Relaxed point defects in VTi4N5 (P63/mmc)

Each is one defect in a periodic cell, named by the atoms that it adds and removes. Nearby atoms may have rearranged, and its site needn't be the most stable one. Unless it was free, the lattice is the bulk crystal's, which may come from another functional.

One interstitial H atom (HN40Ti32V8, net moment 1.2 μB), relaxed in r2SCAN with the lattice free:
81
Lattice="-2.9593 -5.1187 0 -5.9186 0 0 14.7966 0 -24.738" pbc="T T T"
Ti 7.398 -4.269 -23.509
Ti 10.361 -4.269 -23.509
Ti 8.879 -1.706 -23.509
Ti 11.839 -1.708 -23.507
N 5.92 -3.413 -22.281
N 8.879 -3.415 -22.286
N 7.399 -0.856 -22.281
N 10.36 -0.856 -22.281
Ti 7.4 -2.562 -21.077
Ti 10.358 -2.562 -21.077
Ti 8.879 -0.002 -21.1
Ti 11.839 -0.002 -21.077
N 4.421 -4.258 -19.85
N 7.419 -4.258 -19.85
N 5.92 -1.709 -19.822
N 8.879 -1.732 -19.85
V 5.92 -3.403 -18.557
V 8.879 -3.415 -18.557
V 7.393 -0.859 -18.557
V 10.366 -0.859 -18.557
H 8.879 -0.001 -18.557
N 4.421 -4.258 -17.264
N 7.419 -4.258 -17.264
N 5.92 -1.709 -17.291
N 8.879 -1.732 -17.264
Ti 4.44 -2.562 -16.037
Ti 7.4 -2.562 -16.037
Ti 5.92 -0.002 -16.037
Ti 8.879 -0.002 -16.013
N 2.961 -3.415 -14.828
N 5.92 -3.413 -14.833
N 4.441 -0.856 -14.832
N 7.399 -0.856 -14.832
Ti 1.479 -4.269 -13.604
Ti 4.442 -4.269 -13.604
Ti 2.961 -1.706 -13.604
Ti 5.92 -1.708 -13.606
N 1.48 -2.56 -12.361
N 4.441 -2.56 -12.361
N 2.961 0 -12.36
N 5.92 -0.001 -12.361
Ti 0.001 -3.414 -11.115
Ti 2.961 -3.413 -11.116
Ti 1.482 -0.853 -11.116
Ti 4.439 -0.853 -11.116
N -1.478 -4.265 -9.887
N 1.481 -4.265 -9.887
N 0.001 -1.706 -9.887
N 2.961 -1.705 -9.887
Ti -2.958 -5.116 -8.69
Ti 0.001 -5.116 -8.688
Ti -1.479 -2.557 -8.689
Ti 1.482 -2.557 -8.689
N -2.958 -3.411 -7.445
N 0.001 -3.412 -7.444
N -1.478 -0.853 -7.444
N 1.48 -0.853 -7.444
V -4.438 -4.267 -6.188
V -1.478 -4.267 -6.188
V -2.958 -1.707 -6.187
V 0.001 -1.707 -6.188
N -2.958 -3.412 -4.932
N 0.001 -3.411 -4.93
N -1.479 -0.853 -4.931
N 1.482 -0.853 -4.931
Ti -5.917 -5.116 -3.686
Ti -2.958 -5.116 -3.688
Ti -4.438 -2.557 -3.686
Ti -1.478 -2.557 -3.686
N -4.438 -4.265 -2.488
N -1.478 -4.265 -2.488
N -2.958 -1.706 -2.488
N 0.001 -1.705 -2.489
Ti -5.917 -3.413 -1.26
Ti -2.958 -3.414 -1.261
Ti -4.439 -0.853 -1.26
Ti -1.477 -0.853 -1.26
N -4.437 -2.56 -0.014
N -1.479 -2.56 -0.014
N -2.958 -0.001 -0.014
N 0.001 0 -0.016
